Relaxed crystal structures

In2HfO5 (P-3m1), relaxed in r2SCAN:
{"group": "P-3m1", "cell": {"a": 3.297, "c": 11.387}, "sites": [["In", "2d", "1/3", "2/3", 0.3706], ["Hf", "1a", 0, 0, 0], ["O", "1b", 0, 0, 0.5], ["O", "2d", "1/3", "2/3", 0.0814], ["O", "2d", "1/3", "2/3", 0.6984]]}

In2HfO5 (Pnma), relaxed in r2SCAN:
{"group": "Pnma", "cell": {"a": 7.319, "b": 3.671, "c": 15.189}, "sites": [["In", "4c", 0.0845, 0.25, 0.0924], ["In", "4c", 0.3345, 0.75, 0.2367], ["Hf", "4c", 0.1157, 0.25, 0.425], ["O", "4c", 0.2772, 0.25, 0.3205], ["O", "4c", 0.3558, 0.25, 0.5023], ["O", "4c", 0.3647, 0.25, 0.1501], ["O", "4c", 0.0681, 0.75, 0.1807], ["O", "4c", 0.0441, 0.75, 0.449]]}

In2HfO5 (C2/c), relaxed in r2SCAN:
{"group": "C2/c", "cell": {"a": 11.015, "b": 5.424, "c": 7.475, "beta": 110.87}, "sites": [["Hf", "4a", 0, 0, 0], ["In", "8f", 0.137, 0.4997, 0.2322], ["O", "4e", 0, 0.8111, 0.25], ["O", "8f", 0.1803, 0.1489, 0.1464], ["O", "8f", 0.0789, 0.6684, -0.0513]]}

In2HfO5 (P21/c), relaxed in r2SCAN:
{"group": "P2_1/n", "cell": {"a": 11.212, "b": 5.184, "c": 7.579, "beta": 112.89}, "sites": [["In", "2a", 0, 0, 0], ["In", "2d", 0, 0, 0.5], ["Hf", "4e", 0.191, 0.5371, 0.3612], ["In", "4e", 0.8665, 0.4952, 0.2301], ["O", "4e", 0.0184, 0.7646, 0.245], ["O", "4e", 0.1635, 0.2742, 0.1494], ["O", "4e", 0.8022, 0.2198, 0.39], ["O", "4e", 0.1541, 0.8037, -0.0324], ["O", "4e", 0.9219, 0.6699, 0.5363]]}

In2HfO5 (P-1), relaxed in r2SCAN:
{"group": "P-1", "cell": {"a": 6.35, "b": 8.039, "c": 10.246, "alpha": 71.52, "beta": 114.86, "gamma": 74.22}, "sites": [["In", "2i", 0.2709, 0.0578, 0.0477], ["In", "2i", 0.2334, 0.4197, 0.2038], ["Hf", "2i", 0.7605, 0.267, 0.1067], ["In", "2i", 0.7283, 0.586, 0.3052], ["Hf", "2i", 0.2665, 0.768, 0.3891], ["In", "2i", 0.799, 0.8902, 0.4818], ["O", "2i", 0.533, 0.5566, 0.8868], ["O", "2i", 0.9628, 0.6972, 0.9557], ["O", "2i", 0.5241, 0.8035, 0.0416], ["O", "2i", -0.0004, 0.9665, 0.1398], ["O", "2i", -0.0275, 0.3796, 0.2733], ["O", "2i", 0.4209, 0.5448, 0.3449], ["O", "2i", 0.0403, 0.6574, 0.4403], ["O", "2i", 0.4649, 0.8385, 0.561], ["O", "2i", 0.0626, 0.9575, 0.6556], ["O", "2i", 0.4846, 0.1431, 0.6952]]}

In2HfO5 (P-1), relaxed in r2SCAN:
{"group": "P-1", "cell": {"a": 6.539, "b": 8.027, "c": 10.273, "alpha": 72.48, "beta": 117.48, "gamma": 74.82}, "sites": [["In", "2i", 0.2719, 0.0449, 0.051], ["Hf", "2i", 0.2346, 0.4209, 0.2009], ["In", "2i", 0.7479, 0.2674, 0.1095], ["In", "2i", 0.7388, 0.5838, 0.2956], ["Hf", "2i", 0.2745, 0.767, 0.3957], ["In", "2i", 0.8155, 0.8844, 0.4806], ["O", "2i", 0.5242, 0.5287, 0.8676], ["O", "2i", 0.9237, 0.6868, 0.9674], ["O", "2i", 0.5362, 0.813, 0.044], ["O", "2i", 0.0202, 0.97, 0.1424], ["O", "2i", 0.9946, 0.3746, 0.2737], ["O", "2i", 0.3691, 0.5372, 0.3481], ["O", "2i", 0.0626, 0.6513, 0.4574], ["O", "2i", 0.4648, 0.8389, 0.582], ["O", "2i", 0.0498, 0.9721, 0.6501], ["O", "2i", 0.4695, 0.1724, 0.6805]]}

In2HfO5 (P-1), relaxed in r2SCAN:
{"group": "P-1", "cell": {"a": 6.252, "b": 7.444, "c": 9.48, "alpha": 67.19, "beta": 90.24, "gamma": 90.52}, "sites": [["Hf", "1a", 0, 0, 0], ["Hf", "1c", 0, 0.5, 0], ["In", "2i", 0.8295, 0.5823, 0.3508], ["In", "2i", 0.6759, 0.6663, 0.6981], ["In", "2i", 0.462, 0.7549, 0.9936], ["Hf", "2i", 0.3701, 0.8413, 0.323], ["In", "2i", 0.146, 0.9418, 0.6545], ["O", "2i", 0.497, 0.3836, 0.7615], ["O", "2i", 0.3073, 0.4149, 0.0547], ["O", "2i", 0.1647, 0.6271, 0.4288], ["O", "2i", 0.0294, 0.6104, 0.7492], ["O", "2i", 0.6235, 0.7516, 0.4634], ["O", "2i", 0.4475, 0.8634, 0.7394], ["O", "2i", 0.3169, -0.0072, 0.0906], ["O", "2i", 0.1805, 1.0124, 0.4068], ["O", "2i", 0.1107, 0.1273, 0.7826], ["O", "2i", 0.8835, 0.2419, 0.0173]]}

In2HfO5 (P1), relaxed in r2SCAN:
{"group": "P1", "cell": {"a": 8.692, "b": 8.875, "c": 10.941, "alpha": 90.42, "beta": 90.76, "gamma": 109.08}, "sites": [["In", "1a", 0.375, 0.125, 0.833], ["In", "1a", 0.8692, 0.6377, 0.8394], ["In", "1a", 0.1534, 0.3881, 0.8592], ["In", "1a", 0.6252, 0.9041, 0.8263], ["In", "1a", 0.031, 0.0342, 0.0032], ["In", "1a", 0.5224, 0.5292, 0.0075], ["In", "1a", 0.2617, 0.7998, 0.0169], ["In", "1a", 0.7905, 0.2659, -0.0157], ["In", "1a", 0.427, 0.144, 0.1846], ["In", "1a", 0.8817, 0.6739, 0.1483], ["In", "1a", 0.1883, 0.4464, 0.1682], ["In", "1a", 0.6906, 0.9414, 0.1696], ["In", "1a", 0.0306, 0.0603, 0.3445], ["In", "1a", 0.5466, 0.5227, 0.3213], ["In", "1a", 0.2778, 0.7834, 0.3212], ["In", "1a", 0.7892, 0.2943, 0.3344], ["Hf", "1a", 0.4146, 0.1303, 0.501], ["Hf", "1a", 0.8848, 0.6475, 0.5174], ["Hf", "1a", 0.1361, 0.4011, 0.5149], ["Hf", "1a", 0.6718, 0.901, 0.5216], ["Hf", "1a", 0.0445, 0.0356, 0.6498], ["Hf", "1a", 0.4888, 0.5161, 0.6842], ["Hf", "1a", 0.2724, 0.7701, 0.643], ["Hf", "1a", 0.7599, 0.3022, 0.6717], ["O", "1a", 0.1162, 0.1238, 0.8248], ["O", "1a", 0.4024, 0.3773, 0.845], ["O", "1a", 0.632, 0.6707, 0.8552], ["O", "1a", 0.3662, 0.8676, 0.8405], ["O", "1a", 0.6322, 0.163, 0.8276], ["O", "1a", 0.9179, 0.409, 0.8259], ["O", "1a", 0.2887, 0.0615, 0.0199], ["O", "1a", 0.7578, 0.4913, 0.0117], ["O", "1a", 0.0118, 0.7882, 0.9715], ["O", "1a", 0.0399, 0.2825, 0.0357], ["O", "1a", 0.2882, 0.5704, 0.9952], ["O", "1a", 0.7728, 1.0041, 0.9821], ["O", "1a", 0.4087, 0.3711, 0.1535], ["O", "1a", 0.641, 0.6897, 0.1594], ["O", "1a", 0.9467, 0.9392, 0.18], ["O", "1a", 0.4362, 0.8985, 0.1673], ["O", "1a", 0.6878, 0.1953, 0.1579], ["O", "1a", 0.1165, 0.6662, 0.1745], ["O", "1a", 0.2605, 1.0243, 0.3268], ["O", "1a", 0.5394, 0.2772, 0.3647], ["O", "1a", 0.8171, 0.5477, 0.3175], ["O", "1a", 0.0451, 0.3099, 0.3286], ["O", "1a", 0.3342, 0.5763, 0.309], ["O", "1a", 0.7574, 1.0307, 0.3565], ["O", "1a", 0.1858, 0.1804, 0.5075], ["O", "1a", 0.3758, 0.4734, 0.522], ["O", "1a", 0.6664, 0.6782, 0.4681], ["O", "1a", 0.9457, 0.8972, 0.4889], ["O", "1a", 0.4202, 0.8911, 0.4777], ["O", "1a", 0.6449, 0.116, 0.5628], ["O", "1a", 0.8755, 0.4109, 0.5126], ["O", "1a", 0.1337, 0.657, 0.4867], ["O", "1a", 0.2821, 0.0067, 0.653], ["O", "1a", 0.5085, 0.2949, 0.6408], ["O", "1a", 0.7425, 0.5397, 0.6701], ["O", "1a", 0.0268, 0.7588, 0.6873], ["O", "1a", -0.0162, 0.2416, 0.6383], ["O", "1a", 0.229, 0.5325, 0.701], ["O", "1a", 0.508, 0.763, 0.6571], ["O", "1a", 0.8024, 0.9395, 0.686]]}

In2HfO5 (P21/c), relaxed in r2SCAN:
{"group": "P2_1/c", "cell": {"a": 8.648, "b": 11.014, "c": 10.214, "beta": 125.29}, "sites": [["In", "4e", 0.1266, 0.0792, 0.9436], ["In", "4e", 0.5959, 0.0885, 0.6728], ["In", "4e", 0.1277, 0.0972, 0.453], ["In", "4e", 0.6617, 0.0956, 0.2107], ["Hf", "4e", 0.8812, 0.2687, 0.557], ["Hf", "4e", 0.3775, 0.2642, 0.3378], ["O", "4e", 0.8447, 0.0782, 0.909], ["O", "4e", 0.3538, 0.0852, 0.4105], ["O", "4e", 0.9046, 0.0672, 0.2036], ["O", "4e", 0.3712, 0.0705, 0.7023], ["O", "4e", 0.9, 0.1008, 0.483], ["O", "4e", 0.3985, 0.1033, 0.9868], ["O", "4e", 0.0853, 0.2275, 0.7968], ["O", "4e", 0.5915, 0.2393, 0.3087], ["O", "4e", 0.1643, 0.2187, 0.1008], ["O", "4e", 0.6702, 0.2333, 0.5872]]}

In2HfO5 (P21/c), relaxed in r2SCAN:
{"group": "P2_1/c", "cell": {"a": 9.909, "b": 5.449, "c": 7.871, "beta": 109.45}, "sites": [["In", "4e", 0.0132, 0.7491, 0.108], ["In", "4e", 0.2805, 0.7474, 0.4787], ["Hf", "4e", 0.3547, 0.2479, 0.7212], ["O", "4e", 0.0578, 0.6116, 0.3699], ["O", "4e", 0.1617, 0.0484, 0.5668], ["O", "4e", 0.2423, 0.5727, 0.7272], ["O", "4e", 0.3469, 0.118, 0.9603], ["O", "4e", 0.4545, 0.571, 0.1687]]}

In2HfO5 (P21/c), relaxed in r2SCAN:
{"group": "P2_1/c", "cell": {"a": 20.068, "b": 5.434, "c": 7.849, "beta": 109.9}, "sites": [["In", "4e", 0.0122, 0.7499, 0.1165], ["In", "4e", 0.1472, 0.7533, 0.5004], ["In", "4e", 0.1642, 0.2499, 0.7205], ["In", "4e", 0.2933, 0.2452, 0.0899], ["Hf", "4e", 0.3343, 0.7474, 0.3373], ["Hf", "4e", 0.4746, 0.2525, 0.8755], ["O", "4e", 0.0334, 0.599, 0.3768], ["O", "4e", 0.0772, 0.0468, 0.5523], ["O", "4e", 0.1237, 0.6032, 0.7373], ["O", "4e", 0.1839, 0.1089, 0.9811], ["O", "4e", 0.2361, 0.551, 0.1794], ["O", "4e", 0.2769, 0.0693, 0.3407], ["O", "4e", 0.3289, 0.6181, 0.5754], ["O", "4e", 0.3792, 0.0775, 0.7791], ["O", "4e", 0.4314, 0.576, 0.951], ["O", "4e", 0.4793, 0.0868, 0.1423]]}

In2HfO5 (P21/c), relaxed in r2SCAN:
{"group": "P2_1/c", "cell": {"a": 8.047, "b": 10.232, "c": 10.196, "beta": 108.86}, "sites": [["In", "2a", 0, 0, 0], ["In", "2c", 0, 0, 0.5], ["In", "4e", 0.0056, 0.2452, 0.7286], ["Hf", "4e", 0.3563, 0.2704, 0.1124], ["In", "4e", 0.3283, 0.7717, 0.0689], ["In", "4e", 0.3676, -0.0117, 0.8395], ["Hf", "4e", 0.3285, 0.4891, 0.8421], ["O", "4e", 0.1462, 0.3554, 0.9082], ["O", "4e", 0.1807, 0.6183, 0.9419], ["O", "4e", 0.172, 0.8925, 0.8972], ["O", "4e", 0.1824, 0.1025, 0.6819], ["O", "4e", 0.1846, 0.3724, 0.6481], ["O", "4e", 0.1262, 0.6366, 0.6614], ["O", "4e", 0.4483, 0.1338, 0.9977], ["O", "4e", 0.4809, 0.854, 0.7271], ["O", "4e", 0.48, 0.3871, 0.013], ["O", "4e", 0.464, 0.6049, 0.7381]]}

In2HfO5 (P-1), relaxed in r2SCAN:
{"group": "P-1", "cell": {"a": 6.246, "b": 8.034, "c": 10.262, "alpha": 71.76, "beta": 115.26, "gamma": 75.65}, "sites": [["In", "2i", 0.2595, 0.0594, 0.0481], ["In", "2i", 0.2419, 0.4225, 0.2001], ["In", "2i", 0.7479, 0.2637, 0.1017], ["Hf", "2i", 0.7229, 0.5829, 0.3012], ["In", "2i", 0.2653, 0.7678, 0.3864], ["Hf", "2i", 0.7938, 0.8897, 0.4873], ["O", "2i", 0.4851, 0.5355, 0.8587], ["O", "2i", 0.9572, 0.6882, 0.9564], ["O", "2i", 0.5639, 0.7976, 0.0607], ["O", "2i", -0.0033, 0.9773, 0.1373], ["O", "2i", 0.0173, 0.3827, 0.3045], ["O", "2i", 0.4355, 0.5509, 0.3409], ["O", "2i", 0.0291, 0.6591, 0.4496], ["O", "2i", 0.4781, 0.848, 0.5633], ["O", "2i", 0.088, 0.9443, 0.6487], ["O", "2i", 0.4684, 0.14, 0.6989]]}

In2HfO5 (P-1), relaxed in r2SCAN:
{"group": "P-1", "cell": {"a": 13.448, "b": 5.392, "c": 11.454, "alpha": 89.85, "beta": 102.42, "gamma": 90.24}, "sites": [["In", "2i", 0.5715, 0.7461, 0.2577], ["In", "2i", 0.568, 0.2545, 0.5001], ["In", "2i", 0.5608, 0.7519, 0.7544], ["In", "2i", 0.5707, 0.2537, 1.0058], ["Hf", "2i", 0.7494, 0.7574, 0.1208], ["Hf", "2i", 0.7648, 0.2522, 0.3664], ["In", "2i", 0.7358, 0.756, 0.5955], ["In", "2i", 0.7307, 0.2505, 0.8356], ["In", "2i", 0.8702, 0.2569, 0.0854], ["In", "2i", 0.8615, 0.7538, 0.8581], ["Hf", "2i", 0.9452, 0.7476, 0.5275], ["Hf", "2i", 0.9616, 0.2461, 0.7585], ["O", "2i", 0.4976, 0.5479, 0.3738], ["O", "2i", 0.4985, 0.5465, 0.8762], ["O", "2i", 0.6067, 0.1023, 0.3322], ["O", "2i", 0.588, 0.9056, 0.5837], ["O", "2i", 0.5841, 0.1076, 0.8293], ["O", "2i", 0.5985, 0.8916, 0.0793], ["O", "2i", 0.7118, 0.5638, 0.2594], ["O", "2i", 0.7094, 0.4175, 0.5036], ["O", "2i", 0.7101, 0.61, 0.7637], ["O", "2i", 0.7162, 0.4323, 0.0116], ["O", "2i", 0.7943, 0.0787, 0.2157], ["O", "2i", 0.8083, 0.9255, 0.4687], ["O", "2i", 0.811, 0.0524, 0.7254], ["O", "2i", 0.7893, 0.9521, 0.9752], ["O", "2i", 0.8993, 0.6134, 0.1626], ["O", "2i", 0.9082, 0.4194, 0.4286], ["O", "2i", 0.9016, 0.5817, 0.6733], ["O", "2i", 0.8924, 0.3839, 0.9046], ["O", "2i", 0.0026, 0.0617, 0.1354], ["O", "2i", -0.0013, 0.0817, 0.6129]]}

In2HfO5 (P21/c), relaxed in r2SCAN:
{"group": "P2_1/c", "cell": {"a": 26.951, "b": 5.256, "c": 5.77, "beta": 100.19}, "sites": [["In", "4e", 0.0435, 0.5028, 0.8397], ["In", "4e", 0.1121, -0.0033, 0.8365], ["In", "4e", 0.1982, 0.0029, 0.5124], ["In", "4e", 0.2677, 0.4911, 0.5137], ["Hf", "4e", 0.3582, 0.4953, 0.2], ["Hf", "4e", 0.4526, 0.5002, 0.6452], ["O", "4e", 0.0314, 0.3572, 0.1851], ["O", "4e", 0.0781, 0.802, 0.0886], ["O", "4e", 0.1233, 0.3567, 0.9908], ["O", "4e", 0.1877, 0.8539, 0.8575], ["O", "4e", 0.2296, 0.3004, 0.7539], ["O", "4e", 0.285, 0.8439, 0.68], ["O", "4e", 0.3307, 0.2719, 0.4624], ["O", "4e", 0.3875, 0.7831, 0.0185], ["O", "4e", 0.4225, 0.2183, 0.8248], ["O", "4e", 0.4837, 0.7181, 0.3762]]}

In2HfO5 (P21/c), relaxed in r2SCAN:
{"group": "P2_1/c", "cell": {"a": 10.753, "b": 5.415, "c": 7.533, "beta": 110.06}, "sites": [["In", "4e", 0.0748, 0.2493, 0.0962], ["In", "4e", 0.2026, 0.746, 0.3442], ["Hf", "4e", 0.4403, 0.2489, 0.3709], ["O", "4e", 0.049, 0.046, 0.8413], ["O", "4e", 0.1339, 0.6144, 0.0561], ["O", "4e", 0.2548, 0.0972, 0.266], ["O", "4e", 0.3797, 0.5701, 0.4659], ["O", "4e", 0.456, 0.076, 0.6368]]}

In2O3 (P21/c), relaxed in r2SCAN:
{"group": "P2_1/c", "cell": {"a": 6.481, "b": 5.5, "c": 7.505, "beta": 96.57}, "sites": [["In", "4e", 0.1791, 0.2341, 0.2215], ["In", "4e", 0.3844, 0.7491, 0.4274], ["O", "4e", 0.1096, 0.5779, 0.3222], ["O", "4e", 0.2896, 0.1101, 0.4901], ["O", "4e", 0.4176, 0.5457, 0.6736]]}
